Relaxed structures from a DFT study of a Si vacancy near the interface of SiO2 on 4H-SiC(11-20)

They can include metastable forms and reference structures, such as a clean host or a free molecule. Learned potentials proposed many of the starting structures, and made any amorphous part.

A periodic cell (C80H4O57Si105, charge -3, net moment 1 μB), relaxed in r2SCAN:
246
Lattice="10.6618 0 0 0 10.0772 0 0.455 0.5969 26.1351" pbc="T T T"
Si 2.686 0.073 0.634
C 2.8 2.019 0.601
C 8.125 2.076 0.561
C 6.506 9.493 0.585
Si 8.243 0.102 0.728
Si 4.601 5.176 0.745
C 4.602 7.065 0.683
Si 6.437 7.611 0.693
C 0.981 9.452 0.739
Si 1.009 2.564 0.794
Si 6.362 2.715 0.798
C 0.953 4.446 0.797
C 6.372 4.601 0.847
Si 9.982 5.307 0.835
O 10.336 6.898 0.751
Si 1.117 7.665 0.784
Si 5.459 0.128 2.148
Si 3.69 2.638 2.187
Si 9.018 2.689 2.162
C 3.69 4.53 2.246
C 3.675 9.596 2.181
Si 0.095 10.099 2.212
C 0.091 1.96 2.264
C 5.459 2.022 2.255
C 9.042 4.593 2.275
Si 1.915 5.154 2.281
Si 7.297 5.258 2.334
C 1.957 7.029 2.302
C 7.391 7.154 2.274
Si 3.709 7.697 2.255
C 8.985 9.452 2.305
C 8.639 7.98 2.884
Si 2.785 0.136 3.739
C 2.78 2.039 3.741
C 8.122 2.051 3.73
C 9.794 7.167 3.694
C 6.315 9.623 3.735
Si 8.115 0.1 3.767
Si 0.987 2.648 3.782
Si 6.354 2.666 3.783
C 0.996 4.55 3.807
C 6.355 4.565 3.815
Si 4.581 5.198 3.784
Si 9.883 5.249 3.786
C 4.606 7.091 3.779
Si 0.965 7.706 3.753
Si 6.433 7.753 3.77
C 1.013 9.585 3.789
Si 8.959 7.761 5.247
Si 0.116 0.15 5.314
Si 5.441 0.157 5.283
C 0.115 2.047 5.329
C 5.446 2.053 5.319
Si 3.669 2.672 5.289
Si 9.001 2.682 5.282
C 3.673 4.562 5.317
C 9.008 4.578 5.326
Si 1.892 5.191 5.324
Si 7.228 5.202 5.345
C 1.864 7.081 5.311
C 7.215 7.083 5.341
Si 3.665 7.707 5.286
C 3.666 9.599 5.297
C 9.002 9.635 5.337
Si 8.112 0.166 6.847
C 2.779 2.051 6.839
C 8.108 2.064 6.845
C 4.548 7.091 6.842
C 9.88 7.105 6.841
Si 0.99 7.715 6.846
Si 6.331 7.719 6.844
C 6.332 9.61 6.838
Si 2.782 10.23 6.835
Si 1.001 2.678 6.858
Si 6.33 2.677 6.856
C 1.007 4.565 6.87
C 6.333 4.562 6.876
Si 4.559 5.197 6.851
Si 9.892 5.216 6.851
C 1.005 9.605 6.862
C 5.441 2.053 8.401
C 10.773 2.058 8.41
Si 3.664 2.675 8.377
Si 8.997 2.687 8.383
C 3.673 4.564 8.396
C 9.008 4.574 8.393
Si 1.898 5.201 8.396
Si 7.231 5.204 8.395
C 1.894 7.094 8.391
C 7.226 7.098 8.388
Si 3.669 7.719 8.376
Si 9.005 7.723 8.372
C 3.671 9.606 8.381
C 8.996 9.613 8.393
Si 5.444 10.235 8.377
Si 10.773 10.239 8.395
C 2.772 2.047 9.915
C 8.105 2.06 9.931
Si 0.999 2.682 9.95
Si 6.329 2.681 9.936
C 1.015 4.57 9.948
C 6.351 4.567 9.937
Si 4.573 5.197 9.924
Si 9.9 5.207 9.917
C 4.575 7.089 9.904
C 9.904 7.1 9.924
Si 1.018 7.724 9.925
Si 6.349 7.724 9.914
C 1.001 9.614 9.938
C 6.329 9.614 9.931
Si 2.779 10.223 9.919
Si 8.112 10.241 9.922
Si 3.659 2.674 11.439
C 7.264 7.096 11.444
Si 3.688 7.711 11.424
C 5.432 2.064 11.489
C 10.761 2.076 11.522
Si 8.99 2.685 11.463
C 3.686 4.558 11.467
C 9.024 4.574 11.462
Si 1.921 5.207 11.477
Si 7.245 5.204 11.459
C 1.914 7.096 11.466
Si 9.032 7.737 11.46
C 3.664 9.595 11.468
C 8.999 9.619 11.46
Si 5.426 10.249 11.479
Si 10.77 10.254 11.469
C 2.726 2.032 12.929
C 4.643 7.037 12.908
C 8.067 2.037 12.999
Si 6.311 2.679 13.044
C 6.369 4.565 13.023
Si 4.589 5.16 13.003
Si 9.944 5.228 12.967
C 9.944 7.11 13.008
Si 1.065 7.743 13.01
Si 6.391 7.739 12.954
C 0.995 9.618 13.015
C 6.307 9.619 13.002
Si 2.774 10.232 13.005
Si 8.079 10.206 12.993
Si 1.009 2.722 13.066
C 1.076 4.619 13.059
Si 3.559 2.593 14.446
Si 8.958 2.726 14.433
Si 3.858 7.681 14.408
C 9.033 4.606 14.48
Si 7.282 5.296 14.491
C 2.07 7.205 14.544
C 7.258 7.152 14.513
Si 9.012 7.702 14.523
C 3.717 9.522 14.503
C 8.988 9.557 14.485
Si 10.695 10.212 14.511
C 5.341 2.029 14.568
C 10.703 2.031 14.59
C 3.72 4.498 14.602
Si 1.988 5.324 14.599
Si 5.438 10.224 14.574
H 8.503 9.937 15.39
H 2.852 2.095 15.643
O 4.766 7.255 15.749
O 0.957 5.051 15.836
O 6.196 9.463 15.847
O 5.45 2.689 15.907
O 6.444 4.994 15.864
Si 10.01 5.31 15.909
O 9.698 6.92 15.858
O 0.566 9.473 15.874
O 3.07 9.451 15.854
O 8.426 2.345 15.961
O 0.318 2.424 16.006
Si 4.99 4.283 15.989
Si 6.303 7.821 15.978
Si 1.78 8.403 15.968
Si 9.658 2.805 16.935
O 9.592 4.425 17.223
O 4.393 4.647 17.438
O 6.97 7.497 17.441
O 1.643 7.614 17.369
O 9.629 2.055 18.333
Si 7.227 8.133 18.925
Si 4.606 4.363 19.001
Si 1.752 7.873 18.954
O 8.652 8.92 18.979
O 3.326 8.162 19.187
O 5.917 9.057 19.169
O 4.005 2.932 19.355
O 6.169 4.367 19.389
O 0.658 9.002 19.353
O 3.861 0.457 19.613
Si 9.329 2.153 19.913
O 3.831 5.472 19.859
O 1.454 6.572 19.877
Si 4.461 9.083 19.86
Si 9.865 9.258 20.035
O 1.755 1.997 20.23
O 7.787 2.491 20.205
O 7.304 7.096 20.156
Si 3.354 1.801 20.271
O 9.713 0.716 20.493
O 10.228 3.283 20.633
Si 6.901 3.741 20.698
Si 2.546 5.782 20.787
Si 1.037 3.04 21.245
O 1.844 4.436 21.298
O 7.792 4.892 21.37
O 9.777 8.436 21.4
O 4.612 8.689 21.416
Si 7.286 6.402 21.627
O 3.749 1.811 21.83
O 5.812 3.295 21.78
O 3.104 6.632 22.047
O 5.754 6.436 22.163
Si 4.486 7.414 22.411
Si 5.038 2.223 22.704
O 1.027 2.405 22.718
O 8.245 7.021 22.761
Si 9.12 8.39 22.899
O 5.962 0.942 22.96
O 8.049 9.594 23.113
Si 7.252 0.668 23.917
O 8.103 2.054 23.917
O 4.499 7.925 23.925
O 10.262 8.428 24.014
O 4.569 2.88 24.079
O 10.064 3.784 24.075
Si 0.88 3.133 24.156
O 2.264 3.995 24.328
O 7.652 4.565 24.482
Si 10.863 9.925 24.695
Si 8.681 3.287 24.803
Si 3.646 3.626 25.171
O 7.451 7.405 25.449
Si 4.012 8.347 25.409
O 6.546 10.434 25.354
Si 7.815 5.806 25.55
O 3.889 9.978 25.503
O 9.421 10.25 25.514
O 0.775 2.436 25.611
O 4.341 5.052 25.565
O 2.502 7.752 25.637
O 9.425 5.719 25.728
H 6.053 2.902 25.753
H 1.916 5.444 26.053

A periodic cell (C80H4O57Si105, charge -4), relaxed in r2SCAN:
246
Lattice="10.6618 0 0 0 10.0772 0 0.455 0.5969 26.1351" pbc="T T T"
Si 2.683 0.07 0.633
C 2.796 2.016 0.6
C 8.122 2.076 0.559
C 6.503 9.493 0.583
Si 8.239 0.102 0.731
Si 4.599 5.173 0.746
O 10.333 6.894 0.744
C 4.599 7.063 0.682
Si 6.435 7.61 0.694
C 0.97 9.447 0.723
Si 1.007 2.566 0.799
Si 6.359 2.714 0.799
C 0.951 4.446 0.794
C 6.369 4.599 0.844
Si 9.979 5.302 0.836
Si 1.115 7.658 0.782
Si 5.456 0.125 2.146
Si 3.688 2.636 2.191
Si 9.015 2.687 2.165
C 3.688 4.528 2.243
C 3.669 9.594 2.175
Si 0.092 10.097 2.21
C 0.089 1.958 2.262
C 5.457 2.02 2.252
C 9.04 4.591 2.272
Si 1.912 5.151 2.283
Si 7.295 5.256 2.337
C 1.952 7.027 2.299
C 7.389 7.151 2.269
Si 3.706 7.695 2.258
C 8.983 9.45 2.301
C 8.636 7.978 2.879
Si 2.783 0.134 3.739
C 2.778 2.037 3.741
C 8.12 2.048 3.728
C 9.787 7.167 3.694
C 6.312 9.622 3.73
Si 8.113 0.096 3.767
Si 0.986 2.647 3.785
Si 6.353 2.665 3.785
C 0.993 4.548 3.805
C 6.354 4.564 3.812
Si 4.58 5.196 3.785
Si 9.879 5.248 3.789
C 4.602 7.088 3.776
Si 0.96 7.704 3.755
Si 6.431 7.752 3.769
C 1.011 9.584 3.781
Si 0.115 0.147 5.314
Si 5.44 0.157 5.287
C 0.114 2.045 5.328
C 5.446 2.052 5.317
Si 3.67 2.671 5.293
Si 8.999 2.68 5.286
C 3.673 4.56 5.313
C 9.006 4.576 5.324
Si 1.892 5.189 5.326
Si 7.226 5.2 5.346
C 1.86 7.08 5.307
C 7.211 7.081 5.338
Si 3.662 7.706 5.287
Si 8.959 7.756 5.257
C 3.665 9.597 5.294
C 9.001 9.631 5.333
Si 8.111 0.162 6.848
C 2.78 2.051 6.839
C 8.108 2.061 6.844
C 4.544 7.09 6.84
C 9.876 7.102 6.84
Si 0.986 7.713 6.846
Si 6.329 7.719 6.846
C 6.333 9.608 6.834
Si 2.784 10.231 6.837
Si 1.002 2.678 6.86
Si 6.33 2.676 6.859
C 1.011 4.564 6.866
C 6.332 4.561 6.874
Si 4.556 5.196 6.853
Si 9.894 5.212 6.852
C 1.005 9.603 6.857
C 5.442 2.05 8.4
C 10.775 2.057 8.41
Si 3.667 2.674 8.383
Si 9 2.686 8.383
C 3.674 4.563 8.396
C 9.013 4.572 8.389
Si 1.899 5.199 8.396
Si 7.236 5.203 8.399
C 1.89 7.092 8.387
C 7.222 7.097 8.385
Si 3.666 7.72 8.379
Si 9 7.722 8.374
C 3.672 9.605 8.377
C 8.997 9.611 8.393
Si 5.445 10.234 8.376
Si 10.774 10.24 8.399
C 2.774 2.042 9.918
C 8.108 2.06 9.932
Si 6.331 2.682 9.936
C 1.016 4.568 9.948
C 6.36 4.566 9.934
Si 4.579 5.192 9.925
Si 9.899 5.207 9.917
C 4.572 7.085 9.902
C 9.902 7.098 9.922
Si 1.02 7.724 9.925
Si 6.346 7.724 9.913
C 1.006 9.611 9.933
C 6.329 9.614 9.932
Si 2.782 10.216 9.921
Si 8.116 10.243 9.925
Si 1.002 2.68 9.952
Si 3.666 2.674 11.44
C 7.263 7.095 11.439
Si 3.687 7.712 11.42
C 5.437 2.065 11.491
C 10.766 2.073 11.524
Si 8.995 2.684 11.467
C 3.692 4.558 11.466
C 9.029 4.572 11.463
Si 1.927 5.206 11.479
Si 7.249 5.205 11.453
C 1.912 7.095 11.464
Si 9.03 7.738 11.46
C 3.667 9.594 11.472
C 9.004 9.619 11.457
Si 5.429 10.252 11.492
Si 10.774 10.253 11.462
C 2.732 2.034 12.934
C 4.646 7.039 12.906
C 8.069 2.033 13.001
C 6.373 4.562 13.023
Si 4.592 5.163 13
Si 9.95 5.223 12.966
C 9.944 7.107 13.006
Si 1.065 7.744 13.005
Si 6.401 7.741 12.951
C 1.002 9.619 13.013
C 6.321 9.614 13.007
Si 2.786 10.236 13.013
Si 8.086 10.2 12.994
Si 1.013 2.724 13.069
Si 6.314 2.675 13.05
C 1.084 4.619 13.061
Si 3.566 2.593 14.45
Si 8.962 2.727 14.428
Si 3.862 7.684 14.404
C 9.04 4.608 14.482
Si 7.288 5.292 14.488
C 7.263 7.147 14.514
C 2.074 7.207 14.542
Si 9.015 7.703 14.517
C 3.723 9.525 14.509
C 8.998 9.558 14.489
Si 10.705 10.212 14.509
C 5.345 2.024 14.567
C 10.707 2.03 14.596
C 3.728 4.499 14.606
Si 1.998 5.325 14.591
Si 5.443 10.227 14.568
H 8.516 9.94 15.395
H 2.853 2.108 15.648
O 4.771 7.25 15.747
O 0.967 5.054 15.835
O 5.447 2.686 15.928
O 6.452 4.99 15.867
Si 10.02 5.313 15.902
O 9.705 6.922 15.858
O 3.086 9.434 15.879
O 0.577 9.478 15.878
O 6.2 9.461 15.85
O 0.324 2.418 16.017
O 8.43 2.351 15.964
Si 4.998 4.28 15.985
Si 6.307 7.821 15.97
Si 1.787 8.402 15.964
Si 9.662 2.812 16.931
O 9.606 4.431 17.225
O 4.406 4.659 17.441
O 6.972 7.497 17.444
O 1.641 7.61 17.37
O 9.62 2.065 18.335
Si 1.76 7.873 18.948
Si 7.236 8.132 18.92
Si 4.62 4.367 18.997
O 8.662 8.92 18.986
O 3.335 8.162 19.187
O 5.929 9.06 19.18
O 4.017 2.936 19.357
O 6.182 4.365 19.396
O 0.671 9.003 19.36
O 3.87 0.459 19.613
Si 9.334 2.158 19.913
O 3.849 5.473 19.866
O 1.468 6.574 19.879
Si 4.469 9.084 19.858
Si 9.877 9.262 20.037
O 1.765 2.001 20.227
O 7.794 2.49 20.23
O 7.316 7.097 20.157
Si 3.364 1.805 20.268
O 9.726 0.721 20.491
O 10.236 3.288 20.63
Si 6.908 3.744 20.709
Si 2.56 5.783 20.786
Si 1.045 3.043 21.242
O 1.855 4.437 21.296
O 7.8 4.897 21.379
O 9.794 8.445 21.407
O 4.613 8.692 21.416
Si 7.3 6.41 21.63
O 3.757 1.814 21.827
O 5.816 3.305 21.791
O 3.115 6.629 22.049
O 5.767 6.447 22.167
Si 4.494 7.418 22.413
Si 5.044 2.224 22.707
O 1.032 2.406 22.713
O 8.262 7.028 22.761
Si 9.137 8.399 22.906
O 5.969 0.943 22.954
O 8.059 9.598 23.11
Si 7.258 0.67 23.916
O 8.102 2.059 23.912
O 4.5 7.927 23.926
O 10.276 8.439 24.023
O 4.566 2.872 24.081
O 10.064 3.779 24.071
Si 0.879 3.127 24.156
O 2.265 3.988 24.325
O 7.653 4.567 24.477
Si 10.876 9.944 24.714
Si 8.68 3.289 24.806
Si 3.644 3.621 25.175
O 6.548 10.432 25.347
O 7.448 7.404 25.446
Si 4.011 8.345 25.412
O 3.886 9.977 25.497
O 9.419 10.26 25.512
O 0.772 2.438 25.614
O 4.34 5.049 25.561
Si 7.812 5.805 25.551
O 2.5 7.749 25.631
H 6.055 2.905 25.749
O 9.423 5.715 25.725
H 1.914 5.443 26.05

A periodic cell (C80H4O57Si105, charge -1, net moment 1 μB), relaxed in r2SCAN:
246
Lattice="10.6618 0 0 0 10.0772 0 0.455 0.5969 26.1351" pbc="T T T"
Si 2.689 0.075 0.629
C 2.801 2.016 0.596
C 8.125 2.067 0.555
C 6.499 9.494 0.579
Si 8.232 0.099 0.71
Si 4.599 5.174 0.734
O 10.343 6.891 0.736
C 4.599 7.064 0.681
Si 6.425 7.618 0.68
Si 1.009 2.551 0.776
Si 6.362 2.714 0.79
C 0.955 4.436 0.789
C 6.375 4.605 0.844
Si 9.989 5.298 0.809
Si 1.119 7.67 0.771
C 0.994 9.454 0.767
Si 5.46 0.126 2.14
Si 9.023 2.689 2.136
Si 3.686 2.635 2.174
C 3.689 4.527 2.24
Si 3.697 7.697 2.237
C 3.68 9.595 2.186
Si 0.109 10.099 2.216
C 0.088 1.956 2.258
C 5.458 2.019 2.254
C 9.044 4.591 2.261
Si 1.912 5.149 2.269
Si 7.3 5.249 2.327
C 1.949 7.024 2.301
C 7.412 7.173 2.295
C 8.982 9.416 2.313
C 8.766 7.893 2.66
Si 2.785 0.14 3.734
C 2.775 2.041 3.737
C 8.124 2.058 3.718
C 9.762 7.188 3.674
Si 0.971 7.715 3.745
C 6.333 9.608 3.739
Si 8.112 0.151 3.769
Si 0.982 2.648 3.773
Si 6.345 2.668 3.774
C 0.989 4.555 3.802
C 6.354 4.568 3.812
Si 4.572 5.182 3.774
Si 9.875 5.239 3.773
C 4.59 7.08 3.771
Si 6.359 7.732 3.78
C 1.013 9.587 3.798
Si 0.117 0.149 5.312
Si 5.44 0.157 5.281
C 0.111 2.045 5.326
C 5.445 2.053 5.314
Si 3.664 2.67 5.281
Si 9.003 2.683 5.279
C 3.669 4.56 5.313
C 9.004 4.58 5.32
Si 1.887 5.187 5.317
Si 7.225 5.202 5.338
C 1.86 7.08 5.306
C 7.22 7.096 5.329
Si 3.658 7.708 5.286
Si 8.982 7.74 5.308
C 3.667 9.598 5.295
C 8.992 9.62 5.326
Si 8.106 0.168 6.845
C 2.778 2.05 6.834
C 8.107 2.064 6.838
Si 6.329 2.679 6.85
Si 4.555 5.195 6.846
Si 9.892 5.201 6.849
C 4.546 7.09 6.837
C 9.889 7.095 6.845
Si 1.001 7.716 6.847
Si 6.325 7.721 6.844
C 6.328 9.61 6.839
Si 2.777 10.231 6.832
Si 1 2.675 6.854
C 1.005 4.563 6.867
C 6.332 4.567 6.87
C 1.001 9.604 6.862
C 5.44 2.055 8.397
C 10.77 2.056 8.407
Si 3.661 2.675 8.371
Si 8.995 2.683 8.379
C 3.67 4.564 8.392
C 9.003 4.572 8.39
Si 1.895 5.197 8.395
Si 7.225 5.2 8.393
C 1.894 7.093 8.391
C 7.224 7.096 8.384
Si 3.669 7.715 8.37
Si 9.001 7.722 8.378
C 3.664 9.603 8.381
C 8.993 9.611 8.388
Si 5.439 10.237 8.377
Si 10.772 10.238 8.392
C 2.769 2.05 9.908
C 8.102 2.058 9.926
Si 0.995 2.681 9.947
Si 6.325 2.679 9.936
C 1.011 4.569 9.944
C 6.342 4.568 9.938
Si 4.565 5.195 9.924
Si 9.898 5.202 9.917
C 4.57 7.089 9.902
C 9.901 7.097 9.919
Si 1.012 7.721 9.925
Si 6.345 7.72 9.915
C 0.994 9.613 9.939
C 6.327 9.61 9.924
Si 2.773 10.233 9.917
Si 8.105 10.239 9.92
Si 3.65 2.672 11.437
C 7.262 7.098 11.447
Si 3.687 7.705 11.431
C 5.427 2.059 11.486
C 10.757 2.074 11.516
Si 8.986 2.684 11.46
C 3.68 4.555 11.466
C 9.018 4.573 11.457
Si 1.913 5.202 11.477
Si 7.24 5.2 11.463
C 1.911 7.097 11.462
Si 9.033 7.729 11.457
C 3.661 9.596 11.461
C 8.99 9.615 11.46
Si 5.426 10.244 11.459
Si 10.766 10.25 11.478
C 2.72 2.029 12.923
C 4.633 7.03 12.908
C 8.067 2.041 12.995
Si 6.314 2.682 13.041
C 6.363 4.565 13.023
Si 4.582 5.153 13.008
Si 9.936 5.226 12.97
C 9.939 7.108 13.005
Si 1.059 7.737 13.015
Si 6.368 7.733 12.958
C 0.984 9.613 13.017
C 6.289 9.624 12.995
Si 2.751 10.226 12.995
Si 8.068 10.221 12.991
Si 1.002 2.719 13.066
C 1.067 4.616 13.055
Si 3.552 2.589 14.447
Si 8.956 2.727 14.438
Si 3.847 7.674 14.411
C 9.024 4.606 14.478
Si 7.275 5.296 14.496
C 2.062 7.202 14.543
C 7.249 7.156 14.506
Si 9.008 7.696 14.53
C 3.708 9.516 14.488
C 8.973 9.552 14.474
Si 10.682 10.212 14.517
C 5.34 2.034 14.573
C 10.7 2.03 14.589
C 3.712 4.493 14.6
Si 1.978 5.321 14.607
Si 5.436 10.215 14.588
H 8.483 9.927 15.38
H 2.853 2.078 15.642
O 4.754 7.259 15.748
O 0.946 5.046 15.835
O 3.047 9.475 15.815
O 6.189 9.462 15.845
O 5.455 2.687 15.889
O 6.432 4.996 15.861
Si 9.999 5.304 15.919
O 9.69 6.916 15.856
O 0.547 9.464 15.871
O 8.42 2.336 15.955
O 0.309 2.423 16
Si 4.982 4.281 15.998
Si 6.293 7.815 15.988
Si 1.77 8.405 15.972
Si 9.648 2.793 16.943
O 9.576 4.415 17.221
O 4.377 4.632 17.438
O 6.962 7.486 17.436
O 1.65 7.616 17.365
O 9.621 2.039 18.333
Si 7.212 8.123 18.929
Si 4.589 4.345 19.008
Si 1.744 7.859 18.96
O 8.638 8.906 18.966
O 3.317 8.144 19.193
O 5.9 9.046 19.155
O 3.987 2.911 19.344
O 0.643 8.982 19.349
O 6.155 4.349 19.378
O 3.845 10.517 19.622
Si 9.315 2.132 19.917
O 3.814 5.452 19.866
O 1.44 6.551 19.869
Si 4.451 9.068 19.863
Si 9.848 9.239 20.025
O 1.735 1.984 20.227
O 7.771 2.468 20.196
O 7.282 7.086 20.157
Si 3.334 1.787 20.269
O 9.7 0.694 20.493
O 10.207 3.263 20.642
Si 6.891 3.722 20.685
Si 2.526 5.765 20.791
Si 1.02 3.025 21.245
O 1.824 4.422 21.311
O 7.782 4.873 21.36
O 9.739 8.408 21.385
O 4.617 8.671 21.416
Si 7.26 6.376 21.619
O 3.725 1.813 21.831
O 5.804 3.283 21.773
O 3.082 6.625 22.047
O 5.729 6.399 22.16
Si 4.473 7.393 22.402
Si 5.021 2.218 22.691
O 1.014 2.385 22.723
O 8.205 6.997 22.769
Si 9.08 8.364 22.875
O 5.937 0.933 22.959
O 8.026 9.576 23.119
Si 7.227 0.659 23.902
O 8.099 2.033 23.918
O 4.5 7.909 23.921
O 10.227 8.403 23.992
O 4.57 2.875 24.078
Si 0.877 3.133 24.145
O 10.059 3.783 24.076
O 2.259 3.997 24.329
O 7.64 4.553 24.482
Si 10.834 9.878 24.648
Si 8.675 3.277 24.781
Si 3.644 3.624 25.156
Si 4.01 8.345 25.391
O 6.534 10.438 25.357
Si 7.816 5.8 25.535
O 7.461 7.406 25.467
O 3.887 9.974 25.505
O 9.429 10.218 25.528
O 0.775 2.423 25.599
O 4.34 5.05 25.564
O 2.505 7.748 25.638
O 9.424 5.715 25.715
H 6.047 2.903 25.751
H 1.921 5.432 26.045

A periodic cell (C80H4O57Si105, charge -2), relaxed in r2SCAN:
246
Lattice="10.6618 0 0 0 10.0772 0 0.455 0.5969 26.1351" pbc="T T T"
Si 2.691 0.075 0.634
C 2.804 2.02 0.603
C 8.13 2.075 0.562
C 6.51 9.494 0.587
Si 8.247 0.102 0.726
Si 4.606 5.177 0.743
C 4.607 7.066 0.685
Si 6.442 7.612 0.691
C 0.989 9.455 0.748
Si 1.013 2.565 0.791
Si 6.367 2.716 0.797
C 0.957 4.447 0.797
C 6.377 4.602 0.847
Si 9.987 5.309 0.832
O 10.34 6.901 0.758
Si 1.121 7.668 0.783
Si 5.464 0.129 2.146
Si 3.695 2.639 2.183
Si 9.022 2.69 2.157
C 3.695 4.531 2.247
C 3.681 9.597 2.184
Si 0.1 10.101 2.212
C 0.095 1.962 2.265
C 5.464 2.023 2.257
C 9.046 4.593 2.275
Si 1.92 5.156 2.278
Si 7.302 5.259 2.332
C 1.963 7.03 2.304
C 7.396 7.156 2.279
Si 3.713 7.698 2.252
C 8.989 9.453 2.309
C 8.645 7.98 2.888
Si 2.788 0.138 3.736
C 2.784 2.041 3.742
C 8.126 2.053 3.731
C 9.803 7.166 3.693
Si 0.971 7.707 3.749
C 6.32 9.624 3.739
Si 8.119 0.105 3.766
Si 0.991 2.65 3.778
Si 6.358 2.668 3.78
C 1.001 4.551 3.808
C 6.358 4.566 3.817
Si 4.584 5.199 3.78
Si 9.888 5.25 3.781
C 4.609 7.092 3.782
Si 6.434 7.753 3.769
C 1.017 9.586 3.793
Si 8.959 7.766 5.232
Si 0.118 0.152 5.31
Si 5.443 0.159 5.277
C 0.119 2.049 5.33
C 5.449 2.054 5.322
Si 3.672 2.673 5.284
Si 9.005 2.684 5.277
C 3.676 4.563 5.319
C 9.011 4.579 5.327
Si 1.895 5.192 5.319
Si 7.232 5.203 5.34
C 1.868 7.083 5.313
C 7.218 7.084 5.343
Si 3.668 7.708 5.282
C 3.67 9.6 5.301
C 9.005 9.638 5.34
Si 8.115 0.171 6.843
C 2.782 2.052 6.84
C 8.111 2.067 6.846
Si 4.563 5.198 6.846
Si 9.894 5.219 6.846
C 4.552 7.092 6.844
C 9.883 7.107 6.841
Si 0.991 7.716 6.841
Si 6.333 7.718 6.84
C 6.334 9.61 6.842
Si 2.781 10.231 6.83
Si 1.004 2.68 6.852
Si 6.334 2.679 6.851
C 1.009 4.567 6.872
C 6.336 4.563 6.877
C 1.007 9.607 6.864
C 5.444 2.055 8.403
C 10.775 2.059 8.411
Si 3.667 2.677 8.37
Si 8.999 2.688 8.377
C 3.675 4.566 8.397
C 9.008 4.575 8.395
Si 1.9 5.202 8.392
Si 7.232 5.204 8.39
C 1.898 7.097 8.394
C 7.23 7.098 8.39
Si 3.673 7.717 8.367
Si 9.01 7.723 8.367
C 3.67 9.606 8.386
C 8.998 9.614 8.395
Si 5.446 10.237 8.374
Si 10.776 10.24 8.386
C 2.775 2.052 9.913
C 8.108 2.061 9.931
Si 1 2.685 9.944
Si 6.331 2.681 9.935
C 1.017 4.572 9.948
C 6.348 4.57 9.942
Si 4.571 5.198 9.922
Si 9.903 5.207 9.915
C 4.576 7.092 9.907
C 9.906 7.101 9.925
Si 1.016 7.723 9.922
Si 6.353 7.723 9.912
C 1 9.616 9.942
C 6.333 9.613 9.929
Si 2.779 10.235 9.915
Si 8.112 10.241 9.918
Si 3.656 2.675 11.436
Si 3.694 7.708 11.43
C 5.433 2.062 11.491
C 10.762 2.076 11.52
Si 8.992 2.688 11.459
C 3.686 4.558 11.47
C 9.025 4.576 11.461
Si 1.919 5.206 11.475
Si 7.247 5.204 11.462
C 1.918 7.1 11.466
C 7.269 7.101 11.452
Si 9.04 7.732 11.456
C 3.667 9.598 11.465
C 8.996 9.619 11.465
Si 5.433 10.246 11.457
Si 10.773 10.253 11.476
C 2.727 2.032 12.927
C 4.64 7.033 12.912
C 8.073 2.044 12.998
Si 6.32 2.685 13.04
C 6.37 4.568 13.027
Si 4.589 5.156 13.008
Si 9.943 5.229 12.969
C 9.947 7.111 13.01
Si 1.067 7.74 13.014
Si 6.376 7.736 12.958
C 0.991 9.617 13.02
C 6.297 9.627 12.998
Si 2.758 10.228 12.994
Si 8.076 10.223 12.991
Si 1.009 2.722 13.064
C 1.075 4.62 13.058
Si 3.559 2.592 14.448
Si 8.963 2.73 14.438
Si 3.857 7.677 14.413
C 9.032 4.609 14.481
Si 7.283 5.3 14.496
C 2.071 7.206 14.547
C 7.257 7.16 14.51
Si 9.016 7.7 14.53
C 3.716 9.52 14.49
C 8.981 9.555 14.477
Si 10.69 10.214 14.516
C 5.347 2.037 14.575
C 10.707 2.034 14.59
C 3.72 4.497 14.604
Si 1.985 5.324 14.606
Si 5.444 10.218 14.587
H 8.492 9.93 15.383
H 2.864 2.083 15.646
O 0.954 5.052 15.838
O 4.764 7.266 15.754
O 3.055 9.482 15.818
O 6.196 9.469 15.849
O 5.467 2.69 15.891
O 6.442 5.002 15.865
Si 10.007 5.309 15.918
O 9.697 6.92 15.86
O 0.555 9.468 15.874
O 8.427 2.341 15.958
O 0.317 2.427 16.003
Si 4.992 4.284 15.998
Si 6.305 7.821 15.991
Si 1.779 8.41 15.971
Si 9.656 2.799 16.944
O 9.585 4.42 17.223
O 4.395 4.633 17.442
O 6.98 7.499 17.44
O 1.664 7.624 17.368
O 9.628 2.046 18.333
Si 7.233 8.129 18.937
Si 4.61 4.355 19.013
Si 1.764 7.872 18.962
O 8.661 8.909 18.981
O 3.337 8.163 19.188
O 5.922 9.054 19.162
O 3.998 2.927 19.356
O 6.176 4.352 19.383
O 0.663 8.994 19.352
O 3.876 0.456 19.623
Si 9.333 2.144 19.92
O 3.843 5.473 19.862
O 1.466 6.564 19.871
Si 4.472 9.08 19.869
Si 9.872 9.249 20.04
O 1.756 1.984 20.234
O 7.791 2.481 20.206
O 7.3 7.088 20.16
Si 3.355 1.795 20.281
O 9.721 0.708 20.494
O 10.233 3.277 20.63
Si 6.906 3.732 20.699
Si 2.553 5.776 20.79
Si 1.042 3.033 21.247
O 1.853 4.427 21.295
O 7.797 4.884 21.37
O 9.781 8.426 21.403
O 4.629 8.68 21.419
Si 7.287 6.392 21.634
O 3.747 1.812 21.839
O 5.812 3.289 21.776
O 3.106 6.63 22.048
O 5.756 6.422 22.17
Si 4.492 7.405 22.416
Si 5.042 2.221 22.707
O 1.027 2.402 22.721
O 8.245 7.014 22.765
Si 9.12 8.384 22.9
O 5.963 0.939 22.963
O 8.052 9.59 23.115
Si 7.254 0.665 23.917
O 8.106 2.05 23.919
O 4.504 7.92 23.929
O 10.263 8.424 24.015
O 4.579 2.882 24.083
O 10.067 3.784 24.077
Si 0.883 3.134 24.156
O 2.269 3.994 24.33
O 7.653 4.563 24.484
Si 10.863 9.919 24.687
Si 8.684 3.286 24.8
Si 3.651 3.627 25.17
Si 4.016 8.347 25.409
O 6.55 10.433 25.358
Si 7.82 5.806 25.547
O 7.456 7.406 25.452
O 3.894 9.979 25.506
O 9.428 10.247 25.517
O 0.778 2.436 25.612
O 4.343 5.054 25.568
O 2.506 7.753 25.64
O 9.429 5.721 25.727
H 6.055 2.899 25.756
H 1.922 5.445 26.053
